Relaxed structures from a DFT study of an O vacancy holding one H in amorphous In-Ga-Zn oxide (In:Ga:Zn = 3:2:1)

They can include metastable forms and reference structures, such as a clean host or a free molecule. Learned potentials proposed many of the starting structures, and made any amorphous part.

A periodic cell (Ga24HIn36O101Zn12, charge +1), relaxed in r2SCAN:
174
Lattice="13.0706 0 0 0 13.0706 0 0 0 13.0706" pbc="T T T"
In 2.123 12.701 0.003
Ga 10.937 1.997 0.137
O 6.982 12.304 0.119
O 12.072 9.226 0.224
O 10.371 12.085 0.313
Ga 5.449 11.274 0.383
Zn 8.194 2.528 0.711
O 8.772 9.199 0.707
In 12.244 11.314 0.723
O 6.293 1.818 0.878
O 0.569 3.106 0.913
O 10.262 3.6 0.863
O 3.221 1.336 0.983
O 4.549 4.069 1.091
Ga 7.832 5.856 1.146
Zn 0.552 8.272 1.057
O 3.816 11.748 1.13
Zn 4.51 6.007 1.187
In 10.493 8.029 1.245
O 5.878 9.745 1.327
Ga 0.017 5.218 1.491
O 6.437 6.916 1.525
In 2.593 3.44 1.609
O 0.952 12.065 1.612
O 11.497 1.134 1.659
O 7.75 4.134 1.733
O 9.645 6.055 1.671
Ga 7.145 0.111 1.793
O 1.79 5.395 1.981
O 12.329 7.041 2.092
In 3.793 9.491 2.062
O 8.529 1.259 2.276
Ga 4.086 0.375 2.35
O 1.697 9.016 2.422
O 8.249 11.66 2.364
In 10.042 12.743 2.386
In 5.998 3.387 2.5
O 4.027 7.372 2.541
In 7.763 9.689 2.465
Ga 10.196 4.409 2.582
In 12.798 2.33 2.76
O 12.095 4.364 2.836
O 11.481 11.153 2.758
O 5.716 12.652 2.863
Zn 2.256 6.883 3.175
O 4.645 1.99 3.255
O 9.801 8.593 3.327
Ga 1.251 12.364 3.384
O 1.66 2.951 3.535
O 5.062 4.962 3.65
O 2.897 0.031 3.75
In 5.904 6.942 3.724
O 0.094 0.654 4.015
Ga 12.258 6.929 3.971
O 6.835 8.779 3.963
Ga 11.056 9.845 3.971
O 4.09 10.179 3.994
O 9.91 3.497 4.146
Zn 8.847 1.872 4.172
O 7.835 6.035 4.158
Ga 1.148 9.442 4.169
O 12.492 8.743 4.342
O 9.824 0.135 4.526
O 0.775 6.239 4.532
O 7.048 2.738 4.561
Ga 9.157 7.214 4.62
O 0.979 11.152 4.722
In 5.476 11.53 4.698
Zn 2.368 1.615 4.761
Zn 1.144 4.355 4.789
O 10.768 6.231 4.765
Ga 5.507 1.764 4.864
O 2.245 8.245 5.021
In 11.814 12.747 5.242
Ga 4.399 4.512 5.276
Zn 7.527 4.581 5.495
O 10.855 10.796 5.5
O 7.376 11.007 5.456
O 4.005 2.673 5.63
Zn 3.906 8.948 5.675
O 5.703 0.26 5.834
O 2.766 5.166 5.759
O 5.354 7.534 5.783
O 12.845 3.632 5.956
In 10.844 4.376 5.959
O 8.723 8.148 6.111
In 6.825 9.06 6.11
Ga 1.881 6.79 6.178
In 9.1 11.735 6.176
O 5.796 4.811 6.429
O 11.399 1.407 6.499
O 1.686 1.349 6.642
O 4.946 10.369 6.555
O 8.948 4.559 6.779
Ga 0.004 2.124 7.012
O 12.625 12.076 7.048
O 8.813 0.393 7.371
O 3.224 7.586 7.4
In 1.552 12.083 7.422
In 6.783 0.58 7.613
In 3.486 2.475 7.603
In 4.868 6.317 7.564
O 0.757 6.748 7.599
O 11.246 8.296 7.717
In 11.98 10.198 7.718
O 9.772 10.664 7.955
Ga 10.465 1.159 8.055
O 11.287 4.938 8.12
In 9.232 8.546 8.103
O 5.556 2.103 8.193
O 7.182 9.094 8.232
O 1.114 10.004 8.241
Ga 4.797 11.106 8.215
O 3.457 12.401 8.201
Zn 12.053 6.69 8.299
O 4.136 4.439 8.524
O 12.619 1.972 8.8
In 9.167 4.899 8.861
In 1.824 7.983 8.918
O 6.188 12.136 8.851
O 9.786 2.56 9.057
Ga 5.751 3.603 9.2
O 2.676 2.348 9.424
O 5.482 6.902 9.441
O 1.062 12.639 9.405
O 7.216 4.596 9.537
O 4.622 9.729 9.477
O 10.727 0.086 9.643
O 8.996 7.034 9.56
Ga 6.127 8.61 9.62
In 11.814 3.593 9.768
Zn 9.866 11.277 9.776
O 11.93 10.426 9.935
In 2.939 0.415 10.129
O 12.73 7.465 10.142
H 7.243 1.381 10.203
In 2.972 4.273 10.363
In 0.946 10.733 10.364
In 9.051 1.203 10.538
O 2.463 6.352 10.471
In 12.657 0.445 10.559
O 0.636 4.106 10.703
O 10.289 4.598 10.671
O 2.273 9.027 10.706
O 8.449 12.166 10.878
In 6.368 12.65 10.911
O 5.134 3.853 11.001
O 9.476 9.57 11.008
In 6.232 5.775 11.089
In 11.492 8.81 11.185
Ga 3.849 10.132 11.191
O 4.698 0.793 11.281
Ga 8.706 7.771 11.268
O 6.877 8.221 11.326
O 2.777 11.636 11.299
In 0.494 6.09 11.431
O 1.464 1.096 11.671
O 12.056 2.156 11.731
O 5.494 10.89 11.662
Ga 3.038 7.522 11.933
O 0.122 11.875 12.019
Ga 0.899 2.814 12.144
O 10.291 7.349 12.244
O 2.69 3.502 12.323
O 8.009 5.908 12.329
O 4.676 6.594 12.37
O 9.283 1.661 12.48
In 4.656 2.431 12.617
In 10.234 5.234 12.56
In 8.793 11.005 12.638
O 3.852 9.046 12.789
O 12.311 5.397 12.922
O 1.506 7.209 12.89
Zn 5.845 8.238 13.061

A periodic cell (Ga24HIn36O101Zn12, charge +1), relaxed in HSE06:
174
Lattice="13.0706 0 0 0 13.0706 0 0 0 13.0706" pbc="T T T"
In 2.131 12.704 0.009
Ga 10.924 2.016 0.134
O 12.062 9.229 0.225
O 6.993 12.274 0.153
O 10.35 12.083 0.329
Ga 5.442 11.271 0.392
Zn 8.161 2.504 0.702
O 8.779 9.229 0.72
In 12.225 11.321 0.704
O 10.252 3.622 0.848
O 6.264 1.806 0.877
O 0.578 3.088 0.905
O 3.22 1.335 0.986
Zn 0.546 8.271 1.049
O 4.519 4.058 1.103
Ga 7.829 5.84 1.121
O 3.816 11.747 1.136
Zn 4.531 6.001 1.183
In 10.478 8.032 1.245
O 5.873 9.739 1.331
Ga 0.005 5.233 1.495
O 6.439 6.899 1.515
In 2.574 3.44 1.607
O 0.935 12.075 1.582
O 11.467 1.16 1.661
O 7.706 4.124 1.693
O 9.63 6.055 1.663
Ga 7.142 0.088 1.82
O 1.775 5.39 1.974
O 12.317 7.042 2.091
In 3.811 9.472 2.076
O 8.517 1.25 2.27
Ga 4.084 0.383 2.357
O 1.721 8.985 2.417
O 8.244 11.667 2.439
In 10.038 12.746 2.395
In 5.979 3.382 2.494
In 7.753 9.706 2.455
Ga 10.202 4.414 2.57
O 4.045 7.365 2.553
In 12.799 2.322 2.74
O 11.474 11.158 2.731
O 12.094 4.349 2.818
O 5.704 12.655 2.881
Zn 2.261 6.874 3.165
O 4.65 1.989 3.268
O 9.829 8.591 3.314
Ga 1.236 12.37 3.354
O 1.639 2.957 3.536
O 2.872 0.048 3.731
O 5.073 4.96 3.655
In 5.926 6.93 3.722
O 0.072 0.646 3.994
Ga 12.25 6.947 3.971
O 6.936 8.719 3.958
Ga 11.064 9.859 3.951
O 4.162 10.165 3.986
O 9.9 3.529 4.14
Zn 8.853 1.892 4.155
O 7.841 6.025 4.168
Ga 1.153 9.428 4.154
O 12.494 8.755 4.323
O 9.841 0.157 4.525
O 0.766 6.253 4.53
O 7.045 2.742 4.562
Ga 9.141 7.236 4.597
O 0.993 11.138 4.659
In 5.489 11.547 4.718
Zn 2.358 1.621 4.764
Zn 1.103 4.361 4.798
O 10.763 6.251 4.764
Ga 5.511 1.775 4.874
O 2.247 8.256 5.037
In 11.822 12.742 5.244
Ga 4.387 4.518 5.271
Zn 7.525 4.58 5.505
O 10.835 10.821 5.463
O 7.372 10.998 5.469
O 4.011 2.681 5.64
O 2.752 5.168 5.743
Zn 3.927 8.95 5.655
O 5.717 0.272 5.84
O 5.373 7.547 5.777
O 12.797 3.632 5.967
In 10.825 4.419 5.959
O 8.727 8.142 6.11
In 6.839 9.055 6.101
Ga 1.888 6.795 6.181
In 9.099 11.735 6.158
O 5.778 4.832 6.423
O 11.428 1.342 6.547
O 4.944 10.382 6.559
O 1.686 1.395 6.652
O 8.949 4.552 6.798
Ga 13.068 2.136 7.034
O 12.675 11.999 6.997
O 8.794 0.375 7.362
O 3.239 7.565 7.407
In 1.557 12.062 7.469
In 6.775 0.583 7.626
In 3.49 2.493 7.607
In 4.883 6.322 7.567
O 0.771 6.78 7.607
O 11.252 8.302 7.718
In 11.996 10.184 7.752
O 9.788 10.663 7.941
Ga 10.431 1.14 8.057
O 11.279 4.952 8.133
In 9.243 8.546 8.081
O 5.563 2.112 8.188
O 7.194 9.088 8.221
Ga 4.798 11.102 8.221
O 3.445 12.383 8.226
Zn 12.069 6.701 8.319
O 1.129 9.999 8.279
O 4.141 4.44 8.535
O 12.645 1.999 8.827
In 9.166 4.904 8.87
In 1.854 7.989 8.917
O 6.173 12.15 8.857
O 9.783 2.541 9.062
Ga 5.75 3.599 9.21
O 2.707 2.345 9.428
O 5.514 6.901 9.431
O 1.052 12.638 9.421
O 7.217 4.592 9.539
O 9.009 7.046 9.548
O 4.642 9.733 9.49
O 10.723 0.081 9.646
Ga 6.144 8.613 9.612
In 11.811 3.602 9.765
Zn 9.854 11.269 9.768
O 11.944 10.399 9.943
In 2.931 0.418 10.143
H 7.248 1.366 10.176
O 12.71 7.447 10.176
In 2.978 4.267 10.367
In 0.944 10.733 10.382
In 9.049 1.196 10.542
O 2.467 6.342 10.476
In 12.65 0.45 10.562
O 0.628 4.109 10.716
O 10.283 4.583 10.673
O 2.281 9.023 10.703
O 8.433 12.167 10.884
In 6.36 12.648 10.912
O 5.141 3.852 11.009
O 9.489 9.576 11.017
In 6.231 5.767 11.081
In 11.488 8.802 11.197
Ga 3.849 10.135 11.196
O 4.7 0.794 11.278
Ga 8.707 7.774 11.251
O 6.89 8.245 11.317
O 2.765 11.633 11.311
In 0.507 6.086 11.438
O 1.465 1.084 11.678
O 12.058 2.144 11.739
O 5.479 10.915 11.672
Ga 3.043 7.52 11.93
O 0.092 11.877 12.003
Ga 0.9 2.804 12.138
O 2.694 3.485 12.308
O 7.999 5.914 12.309
O 10.272 7.354 12.252
O 4.683 6.591 12.36
O 9.279 1.683 12.464
In 10.243 5.245 12.548
In 4.644 2.423 12.621
In 8.797 11.006 12.628
O 3.865 9.04 12.779
O 12.313 5.407 12.922
O 1.511 7.214 12.881
Zn 5.849 8.232 13.051

A periodic cell (Ga24HIn36O101Zn12, charge -1), relaxed in r2SCAN:
174
Lattice="13.0706 0 0 0 13.0706 0 0 0 13.0706" pbc="T T T"
Ga 10.921 2.002 0.086
O 12.102 9.235 0.249
O 7.018 12.269 0.178
O 10.371 12.001 0.333
Ga 5.47 11.273 0.392
Zn 8.085 2.441 0.539
O 8.744 9.157 0.723
In 12.296 11.341 0.715
O 6.198 1.744 0.935
O 0.633 3.081 0.927
O 10.29 3.599 0.857
O 3.213 1.368 0.98
O 4.523 4.064 1.098
Ga 7.845 5.827 1.064
Zn 4.534 5.997 1.137
Zn 0.595 8.29 1.122
O 3.869 11.815 1.143
In 10.506 8.024 1.255
O 5.893 9.738 1.361
O 7.678 4.082 1.529
O 6.448 6.879 1.49
O 11.494 1.115 1.584
Ga 0.046 5.275 1.574
O 0.969 12.206 1.581
In 2.601 3.417 1.693
O 9.634 6.03 1.68
Ga 7.138 0.091 1.845
In 3.776 9.483 2.046
O 12.359 7.048 2.148
O 8.528 1.269 2.215
O 1.79 5.361 2.175
O 1.668 9.347 2.308
Ga 4.084 0.405 2.357
In 10.055 12.748 2.358
In 6.018 3.342 2.482
O 4.052 7.36 2.52
In 7.771 9.713 2.49
O 8.245 11.671 2.469
Ga 10.229 4.403 2.587
In 12.807 2.268 2.706
O 11.541 11.187 2.742
O 12.127 4.324 2.855
O 5.72 12.754 2.998
O 4.564 2.048 3.298
O 9.872 8.601 3.285
Ga 1.25 12.369 3.385
Zn 2.523 6.595 3.477
O 1.642 2.89 3.591
O 5.075 4.922 3.599
In 5.929 6.88 3.667
O 2.908 0.028 3.765
O 0.001 0.589 3.942
Ga 11.07 9.882 3.927
Ga 12.142 6.989 4.034
O 7.246 8.471 3.965
O 4.283 10.07 3.979
Zn 8.837 1.863 4.131
O 9.912 3.472 4.125
Ga 1.155 9.45 4.089
O 7.769 5.871 4.184
O 12.502 8.79 4.337
O 9.812 0.147 4.482
O 7.015 2.714 4.527
Ga 8.966 7.245 4.543
Zn 0.969 4.352 4.691
O 10.609 6.229 4.671
O 1.082 11.138 4.739
O 0.472 6.198 4.835
O 2.221 8.148 4.838
In 5.442 11.588 4.784
Zn 2.375 1.591 4.877
Ga 5.476 1.736 4.876
Ga 4.331 4.473 5.177
O 2.782 5.424 5.267
O 7.369 10.907 5.333
In 11.77 12.78 5.276
O 10.805 10.801 5.45
Zn 7.46 4.508 5.566
Zn 3.871 8.912 5.633
O 3.996 2.667 5.736
O 5.369 7.509 5.715
In 10.808 4.411 5.941
O 5.763 0.308 5.951
O 12.803 3.606 5.974
In 6.825 9.019 6.106
In 9.058 11.69 6.131
Ga 1.766 6.814 6.176
O 8.683 8.033 6.17
O 1.447 1.076 6.491
O 11.368 1.41 6.532
O 5.626 4.695 6.485
O 4.945 10.335 6.544
O 8.91 4.492 6.801
Ga 13.068 2.09 7.003
O 12.548 12.014 7.048
O 8.854 0.353 7.277
O 3.174 7.741 7.266
In 1.504 12.134 7.339
In 4.794 6.391 7.52
O 0.818 6.723 7.712
O 11.26 8.266 7.688
In 11.984 10.161 7.732
In 6.875 0.588 7.772
In 4.266 3.063 7.79
O 9.765 10.636 7.94
Ga 10.408 1.147 8.057
O 11.271 4.977 8.077
In 9.242 8.536 8.113
O 7.192 9.152 8.218
Ga 4.751 11.08 8.202
O 3.41 12.326 8.174
O 3.567 4.904 8.34
Zn 12.086 6.694 8.345
O 1.106 9.996 8.253
O 6.025 2.284 8.549
O 12.724 2.013 8.817
O 6.143 12.082 8.85
In 9.186 4.911 8.869
In 1.887 8.024 8.942
O 9.834 2.593 9.067
O 2.962 2.411 9.232
O 5.503 6.981 9.349
O 1.061 12.681 9.355
O 9.001 7.03 9.548
O 4.591 9.72 9.492
O 10.73 0.094 9.637
Ga 6.148 8.678 9.612
In 11.831 3.61 9.718
O 7.292 4.645 9.657
Zn 9.921 11.26 9.765
O 11.926 10.431 9.95
In 2.975 0.501 9.986
Ga 6.525 3.059 10.167
O 12.73 7.468 10.182
In 2.93 4.322 10.27
In 0.954 10.802 10.327
In 12.67 0.51 10.513
In 8.896 1.119 10.456
O 2.466 6.454 10.521
O 0.648 4.154 10.671
O 10.396 4.699 10.657
O 2.25 9.098 10.753
O 8.461 12.003 10.884
In 6.403 12.649 10.895
O 5.051 3.964 10.986
In 6.175 5.859 10.996
O 9.505 9.478 11.003
O 4.759 0.891 11.208
In 11.517 8.811 11.22
Ga 3.837 10.19 11.199
Ga 8.723 7.695 11.285
O 6.881 8.246 11.303
O 2.815 11.729 11.254
In 0.522 6.111 11.468
O 1.525 1.17 11.579
H 7.154 2.687 11.588
O 12.103 2.202 11.734
O 5.498 10.911 11.671
Ga 3.028 7.586 11.977
O 0.151 11.937 12.002
Ga 0.919 2.859 12.134
O 2.678 3.587 12.283
O 8.028 5.993 12.268
O 10.344 7.323 12.287
O 9.309 1.617 12.402
O 4.69 6.673 12.36
In 4.589 2.478 12.606
In 10.307 5.218 12.575
In 8.815 10.917 12.623
O 3.843 9.113 12.822
O 12.385 5.382 12.981
O 1.543 7.187 12.982
In 2.139 12.77 13.016
Zn 5.887 8.256 13.059

A periodic cell (Ga24HIn36O101Zn12, charge -1), relaxed in HSE06:
174
Lattice="13.0706 0 0 0 13.0706 0 0 0 13.0706" pbc="T T T"
Ga 10.902 2.007 0.079
O 12.091 9.232 0.248
O 7.035 12.242 0.227
Ga 5.468 11.283 0.386
O 10.352 11.999 0.35
Zn 8.042 2.409 0.528
O 8.759 9.181 0.738
In 12.276 11.342 0.695
O 10.291 3.615 0.836
O 6.166 1.731 0.949
O 0.644 3.064 0.92
O 3.208 1.376 0.983
Ga 7.844 5.81 1.04
O 4.497 4.059 1.106
Zn 4.556 5.995 1.134
Zn 0.594 8.289 1.106
O 3.881 11.836 1.144
In 10.497 8.017 1.256
O 5.887 9.739 1.347
O 7.647 4.072 1.502
O 6.46 6.869 1.488
O 11.464 1.135 1.587
Ga 0.043 5.285 1.582
O 0.958 12.19 1.551
In 2.587 3.414 1.694
O 9.625 6.022 1.671
Ga 7.141 0.062 1.884
O 12.353 7.047 2.15
In 3.802 9.466 2.06
O 8.518 1.254 2.211
O 1.785 5.358 2.172
O 1.706 9.308 2.294
Ga 4.09 0.418 2.356
In 10.051 12.743 2.368
In 6.001 3.34 2.475
O 4.076 7.355 2.533
In 7.755 9.718 2.471
O 8.244 11.665 2.546
Ga 10.233 4.397 2.566
In 12.809 2.258 2.684
O 11.531 11.18 2.713
O 12.126 4.309 2.838
O 5.714 12.769 3.033
O 4.562 2.057 3.309
O 9.892 8.585 3.282
Ga 1.245 12.371 3.351
Zn 2.541 6.583 3.478
O 1.62 2.896 3.59
O 5.101 4.927 3.608
O 2.886 0.051 3.736
In 5.954 6.885 3.67
O 13.06 0.579 3.917
Ga 11.076 9.886 3.909
Ga 12.149 7.002 4.036
O 7.245 8.496 3.955
O 4.311 10.081 3.974
Zn 8.847 1.88 4.112
O 9.896 3.51 4.12
Ga 1.168 9.441 4.063
O 7.781 5.901 4.203
O 12.51 8.799 4.314
O 9.837 0.173 4.476
O 7.012 2.717 4.526
Ga 8.985 7.263 4.544
Zn 0.934 4.348 4.699
O 10.626 6.252 4.7
O 1.095 11.127 4.673
O 0.476 6.203 4.834
O 2.227 8.151 4.842
In 5.457 11.59 4.803
Zn 2.365 1.59 4.87
Ga 5.481 1.74 4.877
Ga 4.336 4.477 5.174
O 2.782 5.421 5.265
In 11.784 12.766 5.265
O 10.782 10.826 5.407
O 7.359 10.923 5.397
Zn 7.463 4.516 5.567
Zn 3.886 8.912 5.623
O 4.003 2.676 5.742
O 5.387 7.52 5.721
In 10.792 4.447 5.945
O 5.758 0.319 5.958
O 12.755 3.594 5.976
In 6.833 9.021 6.107
In 9.069 11.69 6.132
Ga 1.775 6.818 6.173
O 8.694 8.064 6.158
O 1.432 1.085 6.492
O 5.622 4.715 6.48
O 4.927 10.348 6.547
O 11.388 1.334 6.573
O 8.912 4.505 6.813
Ga 13.051 2.09 7.016
O 12.599 11.931 6.986
O 8.833 0.345 7.269
O 3.187 7.727 7.27
In 1.502 12.169 7.379
In 4.796 6.387 7.523
O 0.825 6.759 7.707
O 11.266 8.273 7.703
In 6.868 0.597 7.777
In 4.251 3.058 7.788
In 12.013 10.146 7.782
O 9.79 10.634 7.935
Ga 10.377 1.134 8.063
O 11.269 4.985 8.086
In 9.252 8.537 8.098
O 7.205 9.143 8.21
Ga 4.743 11.082 8.205
O 3.394 12.319 8.209
O 3.578 4.895 8.344
O 1.117 9.992 8.299
Zn 12.097 6.7 8.36
O 6.009 2.291 8.534
O 12.749 2.033 8.834
O 6.128 12.096 8.837
In 9.19 4.907 8.879
In 1.908 8.032 8.937
O 9.848 2.59 9.064
O 2.965 2.404 9.231
O 5.537 6.971 9.335
O 1.044 12.683 9.376
O 9.006 7.033 9.534
O 4.613 9.726 9.501
O 10.721 0.094 9.642
Ga 6.162 8.674 9.603
In 11.829 3.612 9.711
O 7.315 4.614 9.69
Zn 9.91 11.254 9.766
In 2.963 0.508 10.009
O 11.938 10.409 9.969
Ga 6.504 3.043 10.168
O 12.709 7.444 10.215
In 2.929 4.315 10.265
In 0.956 10.803 10.346
In 12.655 0.511 10.52
In 8.871 1.12 10.452
O 2.47 6.451 10.514
O 0.641 4.154 10.682
O 10.4 4.687 10.66
O 2.267 9.094 10.746
O 8.451 11.976 10.897
In 6.409 12.67 10.868
O 5.038 3.973 10.973
In 6.172 5.842 10.984
O 9.52 9.463 11.016
O 4.75 0.894 11.209
In 11.512 8.795 11.23
Ga 3.845 10.2 11.199
Ga 8.719 7.689 11.271
O 6.891 8.27 11.292
O 2.797 11.723 11.27
In 0.542 6.105 11.472
O 1.523 1.156 11.589
H 7.071 2.672 11.624
O 12.104 2.186 11.742
O 5.486 10.964 11.665
Ga 3.037 7.591 11.964
O 0.122 11.938 11.989
Ga 0.921 2.85 12.129
O 2.682 3.569 12.26
O 8.008 6.006 12.25
O 4.698 6.67 12.35
O 10.327 7.317 12.3
O 9.298 1.635 12.383
In 4.584 2.477 12.606
In 10.335 5.223 12.565
In 8.817 10.914 12.62
O 3.866 9.112 12.804
O 12.4 5.394 12.986
O 1.555 7.193 12.965
Zn 5.889 8.25 13.042
In 2.145 12.775 13.024

A periodic cell (Ga24HIn36O101Zn12, charge +1), relaxed in r2SCAN:
174
Lattice="13.0706 0 0 0 13.0706 0 0 0 13.0706" pbc="T T T"
Ga 10.991 2.016 0.09
O 12.121 9.212 0.225
H 6.461 1.01 0.274
O 6.316 1.959 0.445
Ga 5.492 11.299 0.432
O 10.351 12.004 0.383
O 7.059 12.297 0.435
O 8.793 9.203 0.679
In 12.305 11.315 0.693
Zn 8.296 2.462 0.755
O 3.262 1.379 0.916
O 0.706 3.098 0.902
O 10.27 3.593 0.862
O 4.537 4.078 1.075
Ga 7.864 5.855 1.083
Zn 0.632 8.263 1.085
O 3.859 11.821 1.126
Zn 4.542 6.021 1.158
In 10.539 8.025 1.236
O 5.879 9.743 1.352
Ga 0.088 5.262 1.544
O 11.502 1.149 1.616
O 7.724 4.115 1.634
O 6.537 6.98 1.554
O 0.968 12.224 1.555
In 2.654 3.4 1.737
O 9.671 6.039 1.65
In 3.771 9.477 2.042
O 12.388 7.033 2.132
O 1.815 5.347 2.199
Ga 7.323 12.774 2.238
Ga 4.072 0.357 2.307
O 8.43 1.167 2.317
O 1.659 9.341 2.278
In 7.789 9.538 2.44
In 10.164 12.736 2.417
In 6.024 3.458 2.489
O 4.064 7.374 2.518
Ga 10.276 4.427 2.588
In 12.858 2.276 2.707
O 11.586 11.137 2.717
O 12.158 4.315 2.829
O 8.446 11.458 2.83
O 5.687 12.622 3.006
O 4.695 2.011 3.121
O 9.788 8.569 3.292
Ga 1.256 12.365 3.359
Zn 2.539 6.602 3.479
O 1.681 2.871 3.595
O 5.129 5.01 3.614
O 2.906 0.062 3.723
In 5.927 7.029 3.723
O 0.012 0.587 3.927
Ga 11.047 9.854 3.898
Ga 12.225 6.976 4.015
O 6.703 8.976 4.022
O 3.939 10.122 4.016
O 9.899 3.518 4.128
Ga 1.172 9.47 4.069
Zn 8.868 1.888 4.183
O 7.771 6.087 4.237
O 12.499 8.784 4.289
O 9.881 0.188 4.507
O 7.014 2.728 4.553
Zn 1.018 4.318 4.724
O 10.691 6.214 4.68
Ga 9.136 7.221 4.669
O 1.031 11.158 4.727
Ga 5.429 1.785 4.798
O 2.147 8.1 4.84
In 5.254 11.5 4.782
Zn 2.349 1.557 4.91
O 0.416 6.12 4.94
Ga 4.358 4.549 5.185
O 2.783 5.441 5.249
In 11.845 12.76 5.302
O 10.835 10.794 5.416
O 3.974 2.731 5.628
Zn 7.47 4.571 5.559
Zn 3.805 8.832 5.65
O 5.374 0.3 5.807
O 5.376 7.508 5.79
O 7.156 11.296 5.863
O 12.828 3.523 5.968
In 10.878 4.404 5.951
O 8.715 8.323 6.05
In 9.13 11.667 6.113
Ga 1.74 6.776 6.208
In 6.765 9.144 6.161
O 1.428 1.001 6.495
O 5.665 4.696 6.485
O 11.366 1.36 6.587
O 4.829 10.26 6.566
O 8.96 4.678 6.744
Ga 0.001 2.034 7.045
O 12.533 11.973 7.085
O 8.796 0.312 7.315
O 3.166 7.693 7.287
In 1.495 12.061 7.338
In 6.744 0.258 7.367
In 4.829 6.388 7.559
In 4.352 2.999 7.719
O 11.233 8.233 7.669
O 0.831 6.665 7.767
In 11.986 10.121 7.767
O 9.776 10.637 7.957
Ga 10.331 1.117 8.057
O 11.305 4.961 8.079
In 9.223 8.553 8.089
O 7.166 9.083 8.243
Ga 4.692 10.973 8.24
O 3.388 12.244 8.198
O 6.1 2.055 8.256
O 3.623 4.841 8.281
O 1.107 9.959 8.25
Zn 12.093 6.694 8.361
In 9.23 4.946 8.844
O 6.115 12.015 8.794
O 12.789 2.004 8.862
O 9.853 2.606 9.031
In 1.889 8.011 8.957
O 3.002 2.365 9.138
O 5.578 6.871 9.415
O 1.038 12.644 9.353
O 7.39 4.472 9.621
O 8.996 7.063 9.557
O 4.615 9.65 9.56
O 10.646 0.132 9.69
In 11.837 3.597 9.702
Ga 6.165 8.592 9.665
Zn 9.861 11.327 9.757
In 2.933 0.469 9.936
Ga 6.704 2.777 9.894
O 11.938 10.442 9.952
In 2.837 4.286 10.115
O 12.711 7.475 10.193
In 0.963 10.774 10.341
In 12.652 0.493 10.499
In 8.892 1.315 10.545
O 2.485 6.423 10.486
O 0.641 4.164 10.64
O 10.396 4.67 10.655
O 2.246 9.068 10.773
In 6.291 12.633 10.764
O 5.301 3.682 10.873
O 8.342 12.208 10.883
In 6.225 5.627 10.987
O 9.49 9.602 10.999
O 4.695 0.803 11.172
In 11.497 8.837 11.204
Ga 3.844 10.157 11.245
Ga 8.704 7.748 11.284
O 2.803 11.684 11.261
O 6.924 8.336 11.352
O 1.55 1.181 11.55
In 0.527 6.118 11.457
O 12.134 2.204 11.73
O 5.513 10.951 11.717
Ga 3.081 7.499 11.956
O 0.13 11.957 11.991
Ga 0.95 2.87 12.102
O 2.714 3.64 12.141
O 8.011 5.948 12.278
O 4.758 6.574 12.344
O 10.306 7.357 12.254
O 9.352 1.584 12.499
In 4.496 2.513 12.451
In 10.302 5.236 12.557
In 8.801 10.997 12.576
O 3.893 9.028 12.801
O 12.379 5.383 12.969
O 1.594 7.123 12.981
Zn 5.888 8.235 13.041
In 2.133 12.777 12.984
